Relaxed surfaces of Pd3B2 (Ia-3)

Miller indices refer to the conventional cell with roughly a = 10.0 Å. A slab's termination, or an adsorbate's site, needn't be the most stable one. Unless it was free, the lattice is the bulk crystal's, which may come from another functional.

A (111) slab with CO added as an adsorbate (48 B, 1 C, 1 O and 72 Pd atoms), relaxed in r2SCAN with the first 62 atoms held:
122
Lattice="14.2405 0 0 7.1202 12.3326 0 0 0 22.1986" pbc="T T F"
Pd 14.371 1.945 6.084
Pd 8.739 11.247 6.084
Pd 19.611 11.473 6.084
Pd 6.789 2.21 6.547
Pd 8.932 4.775 6.547
Pd 12.337 4.908 6.545
Pd 5.64 5.348 6.547
Pd 18.062 8.231 6.545
Pd 12.322 11.527 6.545
B 8.805 2.686 6.642
B 5.044 3.364 6.642
B 7.511 6.283 6.642
Pd 3.747 1.763 6.7
Pd 10.84 2.363 6.7
Pd 6.774 8.206 6.7
B 0 0 6.83
B 6.9 0.152 6.979
B 10.967 0.302 7.025
B 1.898 2.684 7.025
B 10.659 5.9 6.979
B 3.802 6.281 6.979
B 8.496 9.347 7.025
B 12.838 2.975 7.16
B 13.899 6.081 7.161
B 16.265 8.996 7.161
B 12.558 9.588 7.161
B 19.485 9.631 7.16
B 10.398 12.059 7.16
Pd 8.887 0.678 7.493
Pd 3.264 4.297 7.493
Pd 15.832 6.855 7.455
Pd 9.21 7.357 7.493
Pd 12.261 7.527 7.455
Pd 14.628 10.283 7.455
Pd 14.662 4.038 7.775
Pd 10.406 9.949 7.775
Pd 17.653 10.679 7.775
Pd 1.599 0.817 8.064
Pd 12.734 0.977 8.064
Pd 7.028 10.539 8.064
Pd 5.499 3.192 8.82
Pd 8.727 3.166 8.82
Pd 7.135 5.975 8.82
Pd 6.71 0.097 9.163
Pd 10.801 5.763 9.163
Pd 3.849 6.473 9.163
Pd 12.333 3.39 9.358
Pd 13.888 6.167 9.36
Pd 16.196 8.944 9.36
Pd 19.379 8.986 9.358
Pd 12.637 9.554 9.36
Pd 11.01 12.29 9.358
B 8.525 1.159 9.612
B 3.862 4.37 9.612
B 8.974 6.803 9.612
B 15.948 6.828 9.564
B 12.18 7.439 9.564
B 14.593 10.397 9.564
B 7.12 4.111 9.849
B 14.24 4.111 9.849
B 10.68 10.277 9.849
B 17.801 10.277 9.849
B 2.048 0.77 10.129
B 12.543 1.387 10.132
B 10.374 3.842 10.069
B 5.718 7.066 10.09
B 6.772 10.159 10.136
B 5.279 1.42 10.151
Pd 14.589 2.057 10.336
Pd 16.143 4.833 10.337
Pd 10.353 8.27 10.338
Pd 8.729 10.993 10.341
Pd 16.222 11.567 10.326
Pd 19.408 11.604 10.333
Pd 10.403 1.735 10.516
Pd 3.415 2.453 10.498
Pd 7.534 8.13 10.53
Pd 7.103 2.258 10.889
Pd 8.745 5.032 10.868
Pd 5.515 5.068 10.869
Pd 15.718 7.236 11.63
Pd 12.643 7.43 11.635
Pd 14.365 9.958 11.614
Pd 13.799 4.179 11.914
Pd 17.958 9.867 11.92
Pd 10.977 10.638 11.911
Pd 1.977 0.703 12.235
Pd 5.01 0.903 12.237
Pd 12.652 1.36 12.242
Pd 10.975 3.918 12.181
Pd 5.379 7.547 12.223
Pd 6.738 10.272 12.242
B 14.582 2.137 12.535
B 15.614 5.244 12.538
B 10.987 8.525 12.545
B 16.123 10.888 12.541
B 8.803 10.986 12.532
B 19.338 11.553 12.53
B 12.317 5.556 12.63
B 17.514 7.896 12.625
B 12.917 11.23 12.602
B 10.431 1.942 12.691
B 3.592 2.432 12.655
B 7.396 8.029 12.707
Pd 7.521 0.043 12.755
Pd 3.398 5.833 12.911
Pd 10.45 6.47 12.903
B 14.239 8.213 12.91
B 9.203 4.82 13.046
B 5.433 5.551 13.046
Pd 8.602 2.862 13.133
Pd 9.061 9.051 13.14
Pd 17.539 12.319 13.131
Pd 16.121 3.325 13.17
Pd 5.292 3.508 13.203
Pd 7.46 5.98 13.169
B 6.69 1.87 13.49
Pd 14.079 6.264 13.617
Pd 16.014 9.051 13.619
Pd 12.638 9.352 13.611
C 6.472 1.866 14.957
O 6.341 1.857 16.101

A (111) slab with CO added as an adsorbate (48 B, 1 C, 1 O and 72 Pd atoms), relaxed in r2SCAN with the first 62 atoms held:
122
Lattice="14.2405 0 0 7.1202 12.3326 0 0 0 22.1986" pbc="T T F"
Pd 14.371 1.945 6.084
Pd 8.739 11.247 6.084
Pd 19.611 11.473 6.084
Pd 6.789 2.21 6.547
Pd 8.932 4.775 6.547
Pd 12.337 4.908 6.545
Pd 5.64 5.348 6.547
Pd 18.062 8.231 6.545
Pd 12.322 11.527 6.545
B 8.805 2.686 6.642
B 5.044 3.364 6.642
B 7.511 6.283 6.642
Pd 3.747 1.763 6.7
Pd 10.84 2.363 6.7
Pd 6.774 8.206 6.7
B 0 0 6.83
B 6.9 0.152 6.979
B 10.967 0.302 7.025
B 1.898 2.684 7.025
B 10.659 5.9 6.979
B 3.802 6.281 6.979
B 8.496 9.347 7.025
B 12.838 2.975 7.16
B 13.899 6.081 7.161
B 16.265 8.996 7.161
B 12.558 9.588 7.161
B 19.485 9.631 7.16
B 10.398 12.059 7.16
Pd 8.887 0.678 7.493
Pd 3.264 4.297 7.493
Pd 15.832 6.855 7.455
Pd 9.21 7.357 7.493
Pd 12.261 7.527 7.455
Pd 14.628 10.283 7.455
Pd 14.662 4.038 7.775
Pd 10.406 9.949 7.775
Pd 17.653 10.679 7.775
Pd 1.599 0.817 8.064
Pd 12.734 0.977 8.064
Pd 7.028 10.539 8.064
Pd 5.499 3.192 8.82
Pd 8.727 3.166 8.82
Pd 7.135 5.975 8.82
Pd 6.71 0.097 9.163
Pd 10.801 5.763 9.163
Pd 3.849 6.473 9.163
Pd 12.333 3.39 9.358
Pd 13.888 6.167 9.36
Pd 16.196 8.944 9.36
Pd 19.379 8.986 9.358
Pd 12.637 9.554 9.36
Pd 11.01 12.29 9.358
B 8.525 1.159 9.612
B 3.862 4.37 9.612
B 8.974 6.803 9.612
B 15.948 6.828 9.564
B 12.18 7.439 9.564
B 14.593 10.397 9.564
B 7.12 4.111 9.849
B 14.24 4.111 9.849
B 10.68 10.277 9.849
B 17.801 10.277 9.849
B 2.033 0.78 10.137
B 5.269 1.415 10.088
B 12.552 1.387 10.124
B 10.38 3.857 10.082
B 5.716 7.065 10.094
B 6.775 10.148 10.128
Pd 16.143 4.839 10.326
Pd 10.353 8.266 10.348
Pd 8.725 10.99 10.335
Pd 16.219 11.563 10.337
Pd 19.415 11.599 10.336
Pd 14.582 2.044 10.429
Pd 10.384 1.749 10.497
Pd 3.435 2.459 10.492
Pd 7.534 8.127 10.533
Pd 7.115 2.245 10.879
Pd 8.742 5.033 10.879
Pd 5.517 5.066 10.873
Pd 15.731 7.24 11.634
Pd 12.644 7.412 11.631
Pd 14.339 10.008 11.632
Pd 13.824 4.225 11.932
Pd 17.935 9.869 11.912
Pd 10.957 10.628 11.913
Pd 2.1 0.7 12.219
Pd 5.046 0.891 12.212
Pd 12.501 1.351 12.223
Pd 10.969 3.921 12.192
Pd 5.368 7.563 12.208
Pd 6.726 10.253 12.236
B 15.631 5.266 12.549
B 10.956 8.508 12.537
B 16.108 10.904 12.538
B 8.76 11.008 12.538
B 19.316 11.537 12.537
B 3.689 2.47 12.63
B 17.513 7.909 12.648
B 10.384 1.903 12.679
B 14.576 2.083 12.669
B 12.34 5.539 12.659
B 7.366 8.089 12.721
B 12.864 11.218 12.652
Pd 3.433 5.846 12.932
B 14.236 8.229 12.885
Pd 7.47 0.015 12.986
B 9.201 4.863 13.047
Pd 10.501 6.466 12.995
B 6.753 1.933 13.062
Pd 1.973 3.357 13.077
B 5.471 5.574 13.06
Pd 8.605 2.876 13.173
Pd 5.395 3.491 13.181
Pd 7.478 6.042 13.167
Pd 9.049 9.067 13.168
Pd 17.5 12.285 13.195
Pd 14.095 6.3 13.638
Pd 15.998 9.068 13.62
Pd 12.611 9.32 13.607
C 14.123 1.643 14.022
O 13.913 1.36 15.125

A (111) slab with CO added as an adsorbate (48 B, 1 C, 1 O and 72 Pd atoms), relaxed in r2SCAN with the first 62 atoms held:
122
Lattice="14.2405 0 0 7.1202 12.3326 0 0 0 22.1986" pbc="T T F"
Pd 14.371 1.945 6.084
Pd 8.739 11.247 6.084
Pd 19.611 11.473 6.084
Pd 6.789 2.21 6.547
Pd 8.932 4.775 6.547
Pd 12.337 4.908 6.545
Pd 5.64 5.348 6.547
Pd 18.062 8.231 6.545
Pd 12.322 11.527 6.545
B 8.805 2.686 6.642
B 5.044 3.364 6.642
B 7.511 6.283 6.642
Pd 3.747 1.763 6.7
Pd 10.84 2.363 6.7
Pd 6.774 8.206 6.7
B 0 0 6.83
B 6.9 0.152 6.979
B 10.967 0.302 7.025
B 1.898 2.684 7.025
B 10.659 5.9 6.979
B 3.802 6.281 6.979
B 8.496 9.347 7.025
B 12.838 2.975 7.16
B 13.899 6.081 7.161
B 16.265 8.996 7.161
B 12.558 9.588 7.161
B 19.485 9.631 7.16
B 10.398 12.059 7.16
Pd 8.887 0.678 7.493
Pd 3.264 4.297 7.493
Pd 15.832 6.855 7.455
Pd 9.21 7.357 7.493
Pd 12.261 7.527 7.455
Pd 14.628 10.283 7.455
Pd 14.662 4.038 7.775
Pd 10.406 9.949 7.775
Pd 17.653 10.679 7.775
Pd 1.599 0.817 8.064
Pd 12.734 0.977 8.064
Pd 7.028 10.539 8.064
Pd 5.499 3.192 8.82
Pd 8.727 3.166 8.82
Pd 7.135 5.975 8.82
Pd 6.71 0.097 9.163
Pd 10.801 5.763 9.163
Pd 3.849 6.473 9.163
Pd 12.333 3.39 9.358
Pd 13.888 6.167 9.36
Pd 16.196 8.944 9.36
Pd 19.379 8.986 9.358
Pd 12.637 9.554 9.36
Pd 11.01 12.29 9.358
B 8.525 1.159 9.612
B 3.862 4.37 9.612
B 8.974 6.803 9.612
B 15.948 6.828 9.564
B 12.18 7.439 9.564
B 14.593 10.397 9.564
B 7.12 4.111 9.849
B 14.24 4.111 9.849
B 10.68 10.277 9.849
B 17.801 10.277 9.849
B 2.05 0.776 10.132
B 5.259 1.418 10.085
B 12.536 1.384 10.133
B 10.381 3.848 10.084
B 5.715 7.065 10.088
B 6.766 10.162 10.133
Pd 14.591 2.058 10.336
Pd 16.143 4.841 10.346
Pd 10.354 8.263 10.34
Pd 8.724 10.993 10.34
Pd 16.224 11.573 10.327
Pd 19.389 11.6 10.349
Pd 10.395 1.748 10.531
Pd 3.427 2.458 10.525
Pd 7.529 8.126 10.534
Pd 7.097 2.245 10.873
Pd 8.747 5.027 10.875
Pd 5.516 5.062 10.876
Pd 12.64 7.388 11.634
Pd 15.754 7.262 11.653
Pd 14.425 9.943 11.655
Pd 13.812 4.179 11.919
Pd 17.902 9.841 11.919
Pd 10.955 10.607 11.913
Pd 1.969 0.695 12.24
Pd 5.018 0.859 12.197
Pd 12.65 1.351 12.239
Pd 10.973 3.912 12.213
Pd 5.362 7.544 12.221
Pd 6.732 10.266 12.242
B 14.573 2.142 12.533
B 15.636 5.246 12.528
B 10.968 8.496 12.535
B 16.124 10.907 12.542
B 8.802 10.967 12.534
B 19.33 11.535 12.531
B 12.899 11.184 12.594
B 10.421 1.927 12.711
B 3.58 2.341 12.703
B 12.334 5.527 12.675
B 17.516 7.888 12.702
B 7.358 8.055 12.712
Pd 7.478 0.017 12.899
B 14.231 8.185 12.893
B 6.721 1.928 13.046
Pd 3.413 5.824 12.958
Pd 10.485 6.455 12.983
Pd 8.591 2.867 13.149
B 9.199 4.846 13.055
B 5.447 5.529 13.055
Pd 9.046 9.029 13.149
Pd 17.54 12.309 13.141
Pd 16.134 3.314 13.15
Pd 5.315 3.441 13.151
Pd 7.458 6.003 13.157
Pd 14.099 6.254 13.628
Pd 12.629 9.311 13.595
Pd 15.997 9.019 13.764
C 16.441 9.068 15.701
O 16.717 9.087 16.802

A (111) slab (48 B and 72 Pd atoms), relaxed in r2SCAN with the first 62 atoms held:
120
Lattice="14.2405 0 0 7.1202 12.3326 0 0 0 22.1986" pbc="T T F"
Pd 14.371 1.945 6.084
Pd 8.739 11.247 6.084
Pd 19.611 11.473 6.084
Pd 6.789 2.21 6.547
Pd 8.932 4.775 6.547
Pd 12.337 4.908 6.545
Pd 5.64 5.348 6.547
Pd 18.062 8.231 6.545
Pd 12.322 11.527 6.545
B 8.805 2.686 6.642
B 5.044 3.364 6.642
B 7.511 6.283 6.642
Pd 3.747 1.763 6.7
Pd 10.84 2.363 6.7
Pd 6.774 8.206 6.7
B 0 0 6.83
B 6.9 0.152 6.979
B 10.967 0.302 7.025
B 1.898 2.684 7.025
B 10.659 5.9 6.979
B 3.802 6.281 6.979
B 8.496 9.347 7.025
B 12.838 2.975 7.16
B 13.899 6.081 7.161
B 16.265 8.996 7.161
B 12.558 9.588 7.161
B 19.485 9.631 7.16
B 10.398 12.059 7.16
Pd 8.887 0.678 7.493
Pd 3.264 4.297 7.493
Pd 15.832 6.855 7.455
Pd 9.21 7.357 7.493
Pd 12.261 7.527 7.455
Pd 14.628 10.283 7.455
Pd 14.662 4.038 7.775
Pd 10.406 9.949 7.775
Pd 17.653 10.679 7.775
Pd 1.599 0.817 8.064
Pd 12.734 0.977 8.064
Pd 7.028 10.539 8.064
Pd 5.499 3.192 8.82
Pd 8.727 3.166 8.82
Pd 7.135 5.975 8.82
Pd 6.71 0.097 9.163
Pd 10.801 5.763 9.163
Pd 3.849 6.473 9.163
Pd 12.333 3.39 9.358
Pd 13.888 6.167 9.36
Pd 16.196 8.944 9.36
Pd 19.379 8.986 9.358
Pd 12.637 9.554 9.36
Pd 11.01 12.29 9.358
B 8.525 1.159 9.612
B 3.862 4.37 9.612
B 8.974 6.803 9.612
B 15.948 6.828 9.564
B 12.18 7.439 9.564
B 14.593 10.397 9.564
B 7.12 4.111 9.849
B 14.24 4.111 9.849
B 10.68 10.277 9.849
B 17.801 10.277 9.849
B 2.055 0.778 10.133
B 5.265 1.42 10.076
B 12.545 1.386 10.13
B 10.379 3.846 10.076
B 5.718 7.067 10.079
B 6.768 10.166 10.132
Pd 14.597 2.062 10.337
Pd 16.147 4.834 10.341
Pd 10.354 8.264 10.342
Pd 8.73 10.994 10.338
Pd 16.219 11.566 10.343
Pd 19.398 11.607 10.338
Pd 10.399 1.743 10.525
Pd 3.44 2.457 10.536
Pd 7.531 8.13 10.531
Pd 7.103 2.245 10.876
Pd 8.746 5.025 10.875
Pd 5.513 5.062 10.875
Pd 15.753 7.245 11.635
Pd 12.639 7.398 11.633
Pd 14.322 10.021 11.634
Pd 13.823 4.183 11.924
Pd 17.946 9.878 11.924
Pd 10.954 10.6 11.926
Pd 1.969 0.693 12.24
Pd 5.032 0.856 12.202
Pd 12.654 1.352 12.24
Pd 10.984 3.919 12.196
Pd 5.354 7.549 12.202
Pd 6.738 10.279 12.241
B 14.58 2.148 12.535
B 15.647 5.249 12.536
B 10.962 8.486 12.537
B 16.11 10.929 12.534
B 8.812 10.962 12.536
B 19.329 11.547 12.538
B 10.451 1.935 12.706
B 3.585 2.31 12.717
B 12.345 5.533 12.677
B 17.515 7.924 12.679
B 7.342 8.065 12.71
B 12.858 11.202 12.688
B 14.24 8.221 12.863
Pd 7.461 0.007 13.021
B 6.735 1.935 13.04
B 9.196 4.849 13.043
B 5.435 5.533 13.044
Pd 3.404 5.864 13.004
Pd 10.493 6.449 12.999
Pd 8.613 2.861 13.147
Pd 16.151 3.314 13.139
Pd 5.312 3.442 13.136
Pd 7.45 6.007 13.143
Pd 9.038 9.02 13.15
Pd 17.535 12.323 13.161
Pd 14.112 6.277 13.613
Pd 15.984 9.087 13.61
Pd 12.619 9.297 13.617
